Relaxed surfaces of BaRhSb2 (Cmcm)

Miller indices refer to the conventional cell with roughly a = 4.9 Å, b = 18.6 Å, c = 4.9 Å. A slab's termination, or an adsorbate's site, needn't be the most stable one. Unless it was free, the lattice is the bulk crystal's, which may come from another functional.

A (001) slab with Ba2Sb2 beyond the crystal's formula (10 Ba, 8 Rh and 18 Sb atoms), relaxed in r2SCAN:
36
Lattice="9.6063 0 0 -2.4726 9.4284 0 0 0 25.4949" pbc="T T F"
Sb 3.766 3.769 7.909
Sb 2.638 7.999 7.866
Ba 2.101 0.488 8.045
Sb 6.966 6.914 7.967
Ba 0.598 5.213 8.054
Rh 4.46 6.225 8.124
Sb 4.584 1.198 10.303
Sb 0.207 2.533 10.26
Rh 2.774 3.241 10.304
Sb -1.011 7.304 10.344
Rh 1.535 7.959 10.295
Ba 5.196 8.962 10.339
Ba 6.459 4.195 10.352
Sb 3.2 5.878 10.381
Ba 1.907 0.543 12.747
Rh 5.586 1.463 12.747
Sb 8.139 2.139 12.747
Sb 3.863 3.48 12.747
Ba 0.625 5.137 12.747
Rh 4.298 6.159 12.747
Sb 6.788 6.849 12.747
Sb 2.565 8.272 12.747
Ba 6.459 4.195 15.143
Sb 3.2 5.878 15.114
Sb 4.584 1.198 15.192
Sb 0.207 2.533 15.235
Rh 2.774 3.241 15.191
Sb -1.011 7.304 15.151
Rh 1.535 7.959 15.2
Ba 5.196 8.962 15.156
Ba 0.598 5.213 17.441
Rh 4.46 6.225 17.371
Ba 2.101 0.488 17.45
Sb 6.966 6.914 17.528
Sb 3.766 3.769 17.586
Sb 2.638 7.999 17.629

A (001) slab with Ba2Sb2 beyond the crystal's formula (7 Ba, 5 Rh and 12 Sb atoms), relaxed in r2SCAN:
24
Lattice="4.8736 0 0 2.4368 9.2921 0 0 0 30.3424" pbc="T T F"
Sb 4.874 4.557 8.099
Ba 2.437 7.173 8.129
Sb 4.874 8.492 10.244
Sb 2.437 4.602 10.303
Ba 4.874 1.965 10.388
Rh 4.874 5.837 10.392
Sb 2.437 0.913 12.741
Ba 2.437 7.353 12.701
Rh 2.437 3.541 12.766
Sb 4.874 4.682 12.755
Ba 4.874 1.949 15.171
Sb 2.437 4.662 15.171
Rh 4.874 5.769 15.171
Sb 4.874 8.373 15.171
Sb 2.437 0.913 17.601
Rh 2.437 3.541 17.576
Sb 4.874 4.682 17.588
Ba 2.437 7.353 17.641
Ba 4.874 1.965 19.955
Sb 2.437 4.602 20.039
Rh 4.874 5.837 19.95
Sb 4.874 8.492 20.098
Sb 4.874 4.557 22.244
Ba 2.437 7.173 22.214

A (001) slab with Ba2Sb6 beyond the crystal's formula (10 Ba, 8 Rh and 22 Sb atoms), relaxed in r2SCAN:
40
Lattice="9.6063 0 0 -2.4726 9.4284 0 0 0 25.4949" pbc="T T F"
Sb 5.76 1.49 7.403
Sb 8.424 2.149 7.721
Sb 3.73 3.772 7.841
Sb 2.628 7.984 7.849
Ba 0.566 5.223 7.911
Ba 1.962 0.483 7.954
Sb 6.968 6.906 7.951
Rh 4.467 6.217 8.148
Sb 0.268 2.596 10.34
Rh 2.802 3.245 10.275
Ba 6.453 4.152 10.254
Sb -1.038 7.308 10.307
Rh 1.522 7.966 10.281
Ba 5.171 8.973 10.273
Sb 4.464 1.16 10.355
Sb 3.187 5.882 10.367
Ba 1.838 0.471 12.747
Rh 5.537 1.463 12.747
Sb 8.094 2.127 12.747
Sb 3.799 3.492 12.747
Ba 0.59 5.216 12.747
Rh 4.265 6.145 12.747
Sb 6.772 6.796 12.747
Sb 2.562 8.254 12.747
Sb 4.464 1.16 15.14
Sb 3.187 5.882 15.128
Sb 0.268 2.596 15.155
Rh 2.802 3.245 15.22
Ba 6.453 4.152 15.241
Sb -1.038 7.308 15.188
Rh 1.522 7.966 15.214
Ba 5.171 8.973 15.222
Rh 4.467 6.217 17.347
Ba 1.962 0.483 17.541
Sb 6.968 6.906 17.544
Ba 0.566 5.223 17.584
Sb 2.628 7.984 17.646
Sb 3.73 3.772 17.654
Sb 8.424 2.149 17.773
Sb 5.76 1.49 18.092

A (001) slab (6 Ba, 6 Rh and 12 Sb atoms), relaxed in r2SCAN:
24
Lattice="4.8736 0 0 2.4368 9.2921 0 0 0 27.9187" pbc="T T F"
Sb 2.437 4.824 7.837
Ba 4.874 2.1 7.887
Sb 4.873 8.508 7.933
Rh 4.873 5.927 8.123
Sb 2.438 0.964 10.238
Rh 2.438 3.589 10.261
Sb 4.875 4.688 10.362
Ba 2.437 7.398 10.356
Ba 4.874 1.978 12.734
Sb 2.437 4.632 12.733
Rh 4.874 5.773 12.761
Sb 4.874 8.383 12.784
Sb 2.436 0.909 15.135
Rh 2.437 3.519 15.157
Sb 4.873 4.66 15.186
Ba 2.437 7.314 15.184
Ba 4.874 1.895 17.563
Sb 2.436 4.604 17.557
Rh 4.873 5.703 17.658
Sb 4.872 8.328 17.681
Rh 2.437 3.365 19.796
Sb 2.438 0.785 19.985
Ba 2.436 7.192 20.031
Sb 4.874 4.468 20.082

A (001) slab with Ba2Sb6 beyond the crystal's formula (10 Ba, 8 Rh and 22 Sb atoms), relaxed in r2SCAN:
40
Lattice="9.6063 0 0 -2.4726 9.4284 0 0 0 30.3424" pbc="T T F"
Sb 4.283 1.149 8.353
Sb 3.87 3.358 10.196
Sb 2.535 8.423 10.165
Ba 0.748 5.267 10.327
Ba 1.644 0.424 10.408
Rh 5.767 1.525 10.5
Sb 8.191 2.264 10.455
Sb 7.164 6.774 10.508
Rh 2.808 3.213 12.642
Rh 1.615 8.013 12.642
Ba 5.228 8.863 12.7
Sb 4.495 1.184 12.75
Sb 0.233 2.626 12.769
Ba 6.426 4.249 12.78
Sb 3.257 5.885 12.789
Sb -0.915 7.298 12.792
Ba 1.899 0.499 15.171
Rh 5.502 1.443 15.171
Sb 8.026 2.076 15.171
Sb 3.8 3.532 15.171
Ba 0.67 5.212 15.171
Rh 4.323 6.15 15.171
Sb 6.827 6.85 15.171
Sb 2.619 8.211 15.171
Sb 4.495 1.184 17.592
Sb 0.233 2.626 17.573
Ba 6.426 4.249 17.563
Sb 3.257 5.885 17.553
Sb -0.915 7.298 17.55
Ba 5.228 8.863 17.643
Rh 2.808 3.213 17.701
Rh 1.615 8.013 17.7
Rh 5.767 1.525 19.842
Sb 7.164 6.774 19.834
Ba 1.644 0.424 19.935
Sb 8.191 2.264 19.887
Ba 0.748 5.267 20.016
Sb 3.87 3.358 20.146
Sb 2.535 8.423 20.177
Sb 4.283 1.149 21.989

A (001) slab with Ba6Sb8 beyond the crystal's formula (12 Ba, 6 Rh and 20 Sb atoms), relaxed in r2SCAN:
38
Lattice="9.6063 0 0 2.4726 9.4284 0 0 0 27.9187" pbc="T T F"
Sb 1.127 2.266 7.969
Ba 7.773 0.441 8.175
Ba 9.014 5.268 8.157
Sb 7.018 8.255 8.184
Sb 6.381 5.972 10.124
Sb 5.184 1.054 10.206
Ba 3.275 4.096 10.286
Sb 10.771 7.241 10.33
Ba 4.384 9.005 10.299
Sb 9.387 2.606 10.433
Rh 8.211 7.891 10.535
Rh 4.125 1.397 12.603
Rh 5.396 6.169 12.559
Sb 2.867 6.771 12.644
Sb 1.605 2.113 12.746
Ba 7.778 0.479 12.784
Sb 5.88 3.513 12.807
Ba 8.972 5.206 12.796
Sb 7.026 8.215 12.83
Sb 5.053 1.214 15.089
Ba 3.107 4.222 15.123
Sb 6.199 5.916 15.112
Ba 4.301 8.95 15.135
Sb 10.474 7.315 15.173
Sb 9.212 2.657 15.274
Rh 7.954 8.032 15.316
Rh 6.683 3.26 15.359
Rh 3.868 1.538 17.384
Sb 2.692 6.822 17.486
Ba 7.695 0.423 17.62
Sb 1.308 2.187 17.589
Ba 8.804 5.333 17.632
Sb 6.895 8.374 17.713
Sb 5.698 3.457 17.794
Sb 5.061 1.173 19.735
Ba 4.306 8.988 19.744
Ba 3.065 4.161 19.762
Sb 10.951 7.163 19.95

A (001) slab with Ba4Sb2 beyond the crystal's formula (12 Ba, 8 Rh and 18 Sb atoms), relaxed in r2SCAN:
38
Lattice="9.6063 0 0 -2.4726 9.4284 0 0 0 27.9187" pbc="T T F"
Sb 2.813 7.825 8.026
Ba 2.223 0.4 8.232
Ba 0.718 5.178 8.191
Sb 0.144 2.468 10.129
Sb 3.292 5.799 10.236
Sb -1.045 7.251 10.296
Ba 5.192 8.936 10.339
Sb 4.516 1.279 10.393
Rh 2.655 3.207 10.428
Rh 1.537 7.987 10.376
Ba 6.421 4.193 10.464
Ba 1.851 0.504 12.72
Ba 0.646 5.156 12.705
Rh 4.299 6.213 12.703
Sb 6.843 6.845 12.714
Sb 2.606 8.241 12.736
Rh 5.594 1.426 12.795
Sb 8.086 2.137 12.755
Sb 3.885 3.528 12.778
Sb 3.249 5.9 15.14
Rh 1.54 8.002 15.124
Sb 4.527 1.188 15.182
Sb 0.291 2.583 15.205
Rh 2.835 3.215 15.216
Ba 6.488 4.273 15.214
Sb -0.952 7.292 15.164
Ba 5.283 8.925 15.199
Rh 5.597 1.442 17.542
Ba 0.713 5.236 17.455
Rh 4.478 6.221 17.49
Sb 2.618 8.15 17.526
Ba 1.942 0.492 17.58
Sb 8.179 2.177 17.623
Sb 3.842 3.63 17.683
Sb 6.989 6.96 17.79
Ba 6.416 4.251 19.728
Ba 4.911 9.028 19.687
Sb 4.32 1.604 19.892

A (001) slab with Ba2 beyond the crystal's formula (10 Ba, 8 Rh and 16 Sb atoms), relaxed in r2SCAN:
34
Lattice="4.8736 0 0 0 18.5842 0 0 0 25.4949" pbc="T T F"
Sb 0 14.052 7.853
Sb 2.437 17.736 7.957
Ba 0 1.857 8.135
Ba 2.437 11.481 8.079
Rh 2.437 15.134 8.109
Sb 0 4.63 10.247
Sb 0 10.137 10.165
Sb 2.437 0.876 10.308
Rh 0 12.82 10.283
Rh 2.437 3.47 10.416
Ba 2.437 7.268 10.434
Sb 2.437 13.946 10.387
Ba 0 16.614 10.35
Ba 0 1.967 12.747
Sb 2.437 4.656 12.747
Rh 0 5.724 12.747
Sb 0 8.345 12.747
Ba 2.437 11.149 12.747
Sb 0 13.887 12.747
Rh 2.437 15.064 12.747
Sb 2.437 17.641 12.747
Rh 2.437 3.47 15.079
Ba 2.437 7.268 15.061
Sb 2.437 13.946 15.108
Ba 0 16.614 15.145
Sb 2.437 0.876 15.187
Sb 0 4.63 15.248
Rh 0 12.82 15.212
Sb 0 10.137 15.33
Ba 0 1.857 17.36
Ba 2.437 11.481 17.416
Rh 2.437 15.134 17.386
Sb 2.437 17.736 17.538
Sb 0 14.052 17.642

A (001) slab with Ba4Sb2 beyond the crystal's formula (12 Ba, 8 Rh and 18 Sb atoms), relaxed in r2SCAN:
38
Lattice="4.8736 0 0 0 18.5842 0 0 0 30.3424" pbc="T T F"
Ba 2.437 7.383 8.141
Sb 0 9.871 8.05
Sb 2.437 4.596 10.268
Ba 2.437 11.256 10.302
Rh 0 5.696 10.44
Sb 0 8.303 10.411
Ba 0 2.15 10.544
Sb 2.437 0.83 12.644
Sb 2.437 13.99 12.643
Sb 0 10.339 12.719
Rh 2.437 3.515 12.778
Sb 0 4.657 12.834
Ba 2.437 7.314 12.787
Rh 0 12.898 12.839
Ba 0 16.619 12.839
Ba 0 1.908 15.171
Sb 2.437 4.682 15.171
Rh 0 5.861 15.171
Sb 0 8.469 15.171
Ba 2.437 11.306 15.171
Sb 0 14.009 15.171
Rh 2.437 15.057 15.171
Sb 2.437 17.675 15.171
Sb 0 4.657 17.509
Rh 0 12.898 17.504
Ba 0 16.619 17.504
Rh 2.437 3.515 17.564
Ba 2.437 7.314 17.556
Sb 0 10.339 17.623
Sb 2.437 0.83 17.699
Sb 2.437 13.99 17.7
Ba 0 2.15 19.798
Rh 0 5.696 19.902
Sb 0 8.303 19.932
Ba 2.437 11.256 20.04
Sb 2.437 4.596 20.075
Ba 2.437 7.383 22.202
Sb 0 9.871 22.292

A (001) slab with Ba6Sb10 beyond the crystal's formula (12 Ba, 6 Rh and 22 Sb atoms), relaxed in r2SCAN:
40
Lattice="9.6063 0 0 -2.4726 9.4284 0 0 0 27.9187" pbc="T T F"
Ba 6.589 4.137 7.936
Sb -1.357 7.178 7.985
Ba 5.325 9.06 8.002
Sb 0.036 2.561 8.051
Sb 4.573 1.176 8.183
Sb 4.003 3.429 10.093
Ba 1.903 0.446 10.237
Ba 0.831 5.315 10.186
Sb 2.715 8.41 10.165
Sb 8.226 2.192 10.429
Sb 6.894 6.804 10.405
Rh 5.772 1.526 10.568
Rh 2.951 3.292 12.486
Rh 1.683 8.006 12.575
Sb 0.441 2.665 12.659
Sb -0.85 7.323 12.71
Ba 6.499 4.244 12.833
Sb 3.413 5.923 12.847
Ba 5.3 8.925 12.811
Sb 4.557 1.208 12.854
Ba 1.834 0.504 15.107
Sb 3.72 3.506 15.072
Ba 0.635 5.184 15.086
Sb 2.577 8.221 15.064
Sb 7.983 2.105 15.209
Rh 5.45 1.422 15.344
Sb 6.693 6.764 15.26
Rh 4.183 6.137 15.433
Rh 1.362 7.902 17.351
Sb 0.24 2.624 17.514
Sb -1.093 7.236 17.489
Ba 6.303 4.114 17.732
Ba 5.231 8.982 17.682
Sb 4.419 1.018 17.754
Sb 3.131 5.999 17.826
Sb 2.561 8.253 19.736
Ba 1.809 0.368 19.917
Sb 8.49 2.25 19.933
Sb 7.097 6.868 19.868
Ba 0.545 5.291 19.982

A (001) slab with Ba4Sb12 beyond the crystal's formula (10 Ba, 6 Rh and 24 Sb atoms), relaxed in r2SCAN:
40
Lattice="4.8736 0 0 0 18.5842 0 0 0 27.9187" pbc="T T F"
Sb 0 12.507 7.714
Sb 2.437 14.093 7.868
Ba 0 16.637 7.854
Sb 2.437 0.575 7.995
Sb 0 6.059 9.57
Ba 0 1.862 10.218
Sb 2.437 4.592 10.26
Sb 0 8.786 10.287
Ba 2.437 11.304 10.263
Rh 2.437 14.978 10.348
Sb 2.437 17.596 10.31
Sb 0 13.971 10.379
Rh 2.437 3.571 12.629
Ba 2.437 7.323 12.598
Sb 2.437 0.944 12.759
Sb 0 4.604 12.765
Sb 0 10.251 12.811
Rh 0 12.854 12.76
Sb 2.437 13.973 12.81
Ba 0 16.644 12.752
Sb 2.437 4.611 15.108
Sb 0 8.333 15.107
Ba 0 1.94 15.167
Rh 0 5.73 15.158
Sb 0 13.981 15.153
Sb 2.437 17.64 15.159
Ba 2.437 11.261 15.321
Rh 2.437 15.013 15.289
Sb 0 4.613 17.54
Sb 2.437 0.988 17.608
Rh 2.437 3.607 17.571
Sb 0 9.799 17.631
Ba 2.437 7.28 17.656
Sb 2.437 13.992 17.658
Ba 0 16.722 17.7
Sb 0 12.526 18.349
Sb 2.437 18.009 19.924
Ba 0 1.947 20.065
Sb 2.437 4.491 20.051
Sb 0 6.077 20.205

A (001) slab with Ba2Sb6 beyond the crystal's formula (6 Ba, 4 Rh and 14 Sb atoms), relaxed in r2SCAN:
24
Lattice="4.8736 0 0 2.4368 9.2921 0 0 0 27.9187" pbc="T T F"
Sb 4.874 6.025 7.027
Sb 2.437 4.618 7.829
Sb 4.874 8.764 7.773
Ba 4.874 1.981 7.92
Ba 2.437 7.335 10.13
Rh 2.436 3.601 10.238
Sb 2.438 0.97 10.344
Sb 4.872 4.644 10.403
Sb 2.437 4.631 12.724
Sb 4.874 8.357 12.744
Ba 4.874 1.937 12.775
Rh 4.873 5.749 12.783
Rh 2.437 3.543 15.135
Ba 2.437 7.355 15.144
Sb 2.436 0.935 15.175
Sb 4.874 4.661 15.195
Sb 2.438 4.649 17.516
Sb 4.873 8.322 17.575
Rh 4.875 5.691 17.681
Ba 4.873 1.957 17.789
Ba 2.436 7.311 19.998
Sb 2.436 0.528 20.146
Sb 4.873 4.674 20.09
Sb 2.436 3.267 20.892
